Relaxed crystal structures

Zr3Te4S2 (P3m1), relaxed in r2SCAN:
{"group": "P3m1", "cell": {"a": 3.903, "c": 20.263}, "sites": [["Zr", "1a", 0, 0, 0], ["Zr", "1a", 0, 0, 0.3195], ["Zr", "1a", 0, 0, 0.6753], ["Te", "1b", "1/3", "2/3", 0.2298], ["Te", "1b", "1/3", "2/3", 0.5828], ["Te", "1b", "1/3", "2/3", 0.9075], ["Te", "1c", "2/3", "1/3", 0.409], ["S", "1c", "2/3", "1/3", 0.0616], ["S", "1c", "2/3", "1/3", 0.7369]]}
